Relaxed structures from a DFT study of the aqueous cleavage of the Si-O bond of Si(NH2)2(OH)-OSiH3 (a cluster model of silicon oxynitride) by water; 3 further explicit waters

They can include metastable forms and fragments. Learned potentials proposed many of the starting structures.

The reactants' complex (16 H, 2 N, 6 O and 2 Si atoms, singlet), relaxed in B3LYP-D4 in a continuum of water:
26
pbc="F F F"
N -0.386 -0.452 -1.495
Si -0.86 -0.818 0.124
N -2.318 0.027 0.484
O 0.256 -0.391 1.237
O -0.973 -2.449 0.208
Si -0.348 -3.805 0.902
O 0.802 2.223 1.345
O -1.696 2.799 0.271
O 2.413 -0.147 -1.593
O 2.671 2.414 -0.675
H -0.58 -1.168 -2.196
H -0.67 0.455 -1.866
H -3.102 -0.113 -0.156
H -2.663 -0.035 1.443
H 0.488 0.578 1.32
H -1.005 -4.976 0.276
H -0.617 -3.806 2.361
H 1.116 -3.873 0.674
H -0.044 2.566 0.973
H 1.476 2.353 0.634
H -2.291 3.293 0.855
H -1.986 1.852 0.346
H 1.427 -0.29 -1.582
H 2.674 -0.256 -2.52
H 3.573 2.531 -0.34
H 2.644 1.49 -1.034

The products' complex (16 H, 2 N, 6 O and 2 Si atoms, singlet), relaxed in B3LYP-D4 in a continuum of water:
26
pbc="F F F"
N -0.881 -1.967 -2.905
Si -0.941 -0.69 -1.429
N -1.09 0.624 0.02
O -2.47 -0.308 -1.982
O 1.148 0.824 1.725
Si 1.037 1.882 2.938
O 0.376 0.056 -2.088
O 0.35 -1.639 2.061
O -0.753 -1.955 -0.386
O 2.055 1.574 -0.606
H -1.623 -2.67 -2.84
H -0.983 -1.513 -3.818
H -1.886 0.424 0.635
H -1.24 1.572 -0.341
H -2.99 0.35 -1.501
H 2.09 2.943 2.876
H -0.276 2.603 2.955
H 1.169 1.234 4.28
H 0.008 -2.475 -2.924
H 0.953 0.653 -1.544
H -0.251 0.684 0.646
H 1.118 -2.227 2.12
H 0.73 -0.705 1.984
H -0.396 -1.814 0.53
H 2.958 1.249 -0.733
H 1.791 1.292 0.327

An intermediate (16 H, 2 N, 6 O and 2 Si atoms, singlet), relaxed in B3LYP-D4 in a continuum of water:
26
pbc="F F F"
N -0.123 -2.126 -0.026
Si 0.622 -0.389 0.66
N 1.504 1.22 1.386
O -0.774 0.356 0.427
O 1.766 -0.448 -0.546
Si 2.098 -0.077 -2.103
O 1.066 -1.13 2.091
O -1.329 2.879 0.93
O -3.001 -0.766 1.335
O -1.727 0.286 -2.055
H -0.503 -1.992 -0.968
H -0.904 -2.467 0.544
H 1.476 1.995 0.719
H 1.045 1.553 2.239
H -1.12 1.914 0.741
H 1.675 1.313 -2.413
H 3.561 -0.201 -2.311
H 1.397 -1.007 -3.025
H 0.835 -2.06 2.221
H 2.489 1.064 1.619
H -2.277 2.966 0.753
H -1.302 1.016 -2.528
H -3.51 -1.001 0.546
H -2.163 -0.347 0.98
H 0.56 -2.887 -0.091
H -1.36 0.337 -1.125

An intermediate (16 H, 2 N, 6 O and 2 Si atoms, singlet), relaxed in B3LYP-D4 in a continuum of water:
26
pbc="F F F"
N -0.979 0.83 -1.189
Si 0.408 0.627 0.205
N 1.852 0.453 1.557
O 0.13 -1.111 0.282
O 1.592 0.391 -1.057
Si 2.223 -0.928 -1.77
O -0.802 0.833 1.471
O -3.246 -0.269 1.113
O 0.656 2.355 0.187
O -2.214 -2.088 -0.798
H -1.436 -0.051 -1.443
H -0.58 1.222 -2.045
H 2.672 1.006 1.295
H 2.168 -0.513 1.674
H -0.181 -1.387 1.155
H 3.217 -0.468 -2.779
H 1.206 -1.745 -2.487
H 2.941 -1.818 -0.815
H -1.719 1.468 -0.886
H -2.353 0.137 1.29
H 1.553 0.783 2.479
H -0.896 1.758 1.739
H -2.739 -1.549 -0.166
H 1.332 2.612 -0.453
H -1.293 -1.878 -0.514
H -3.513 -0.668 1.954

An intermediate (16 H, 2 N, 6 O and 2 Si atoms, singlet), relaxed in B3LYP-D4 in a continuum of water:
26
pbc="F F F"
N -0.183 -1.805 -0.981
Si -0.928 0.044 -0.862
N 0.664 0.64 -1.276
O -1.258 -0.375 0.742
O -1.629 1.626 -0.734
Si -1.332 3.095 -0.1
O -0.191 -2.327 2.422
O 2.178 -1.987 0.946
O -2.021 -0.473 -2.027
O 2.216 0.752 1.053
H 0.645 -1.951 -0.384
H 0.088 -2.049 -1.937
H 1.314 0.03 -1.769
H 1.62 0.798 0.252
H -1.726 0.31 1.24
H -1.054 3.01 1.361
H -2.518 3.964 -0.304
H -0.158 3.741 -0.75
H -0.879 -2.497 -0.692
H 0.706 -2.344 2.027
H 0.711 1.569 -1.692
H -0.648 -1.651 1.873
H 1.667 1.054 1.792
H -2.645 0.221 -2.284
H 3.056 -2.385 1.035
H 2.307 -1.011 1.05

An intermediate (16 H, 2 N, 6 O and 2 Si atoms, singlet), relaxed in B3LYP-D4 in a continuum of water:
26
pbc="F F F"
N 0.013 -2.644 -0.888
Si 0.079 -0.718 -0.512
N 0.177 1.202 -0.185
O -1.544 -0.679 -0.785
O 1.082 -0.538 -1.82
Si 2.611 -0.444 -2.391
O -3.064 1.337 0.156
O 0.57 0.651 3.007
O 0.729 -1.093 0.956
O -1.411 1.952 2.019
H -0.337 -2.838 -1.832
H -0.602 -3.141 -0.237
H -0.126 1.728 -1.009
H 1.14 1.5 -0.002
H -2.095 0.094 -0.485
H 3.35 0.654 -1.715
H 2.551 -0.173 -3.847
H 3.331 -1.721 -2.156
H 0.934 -3.086 -0.818
H -2.479 1.62 0.953
H -0.4 1.545 0.626
H -3.867 0.956 0.541
H -0.245 1.199 2.702
H 0.721 -0.429 1.698
H -1.398 2.896 2.23
H 0.282 0.168 3.796
